Relaxed point defects in TaCuZnTe4 (I222)

Each is one defect in a periodic cell, named by the atoms that it adds and removes. Nearby atoms may have rearranged, and its site needn't be the most stable one. Unless it was free, the lattice is the bulk crystal's, which may come from another functional.

One Te vacancy (Cu9Ta9Te35Zn9), relaxed in r2SCAN+rVV10:
62
Lattice="0 0 12.0525 8.7266 -9.0225 6.0263 0 18.0449 -24.105" pbc="T T T"
Zn 2.934 12.06 -18.05
Cu 0.029 15.085 -18.033
Te 1.436 13.577 -16.463
Te 4.437 10.554 -16.44
Te 1.461 16.434 -13.765
Te 1.511 10.555 -13.579
Te 4.309 13.541 -13.594
Ta 5.847 6.076 -12.013
Zn 0.042 9.006 -11.984
Zn 5.856 9.09 -12.016
Ta 0.018 12.03 -11.996
Cu 2.925 12.039 -11.993
Zn 0.032 15.022 -11.966
Te 1.505 7.501 -10.365
Te 7.335 7.553 -10.431
Te 4.372 10.591 -10.398
Te 1.506 13.497 -10.39
Te 1.444 10.51 -7.561
Te 7.262 4.501 -7.548
Te 4.485 7.593 -7.524
Cu 5.831 3.014 -5.985
Ta 2.924 3.062 -5.99
Zn 2.948 6.064 -5.977
Cu 0.005 9.052 -5.962
Ta 2.956 9.061 -5.967
Cu 5.902 9.077 -5.925
Te 7.246 1.528 -4.398
Te 4.437 4.524 -4.408
Te 1.455 7.586 -4.385
Te 7.438 7.679 -4.335
Te 4.377 1.597 -1.595
Te 7.267 -1.433 -1.504
Te 1.587 4.573 -1.537
Te 7.334 4.591 -1.546
Te 4.361 7.563 -1.54
Zn 1.363 2.291 -0.344
Cu 2.745 0.254 -0.099
Ta 5.784 0.087 0.037
Zn 5.695 -2.916 0.068
Zn 5.865 3.087 0.067
Ta 0.03 5.99 0.092
Cu 2.945 6.093 0.059
Te 4.096 -1.277 1.528
Te 7.266 -4.413 1.641
Te 7.299 1.507 1.65
Te 4.365 4.603 1.646
Te 4.422 -4.449 4.484
Te 1.459 -1.476 4.508
Te 7.277 -1.548 4.515
Te 4.392 1.557 4.48
Te 1.435 4.561 4.493
Ta 2.941 -2.977 6.078
Cu 5.858 -3.023 6.118
Zn 2.935 0.042 6.113
Cu 0.003 3.122 6.103
Te 7.323 -4.574 7.584
Te 4.426 -1.512 7.679
Te 1.428 1.603 7.664
Te 7.332 -7.39 10.525
Ta 0.089 -0.078 11.89
Ta 5.821 -5.941 12.115
Te 7.36 -7.443 16.625
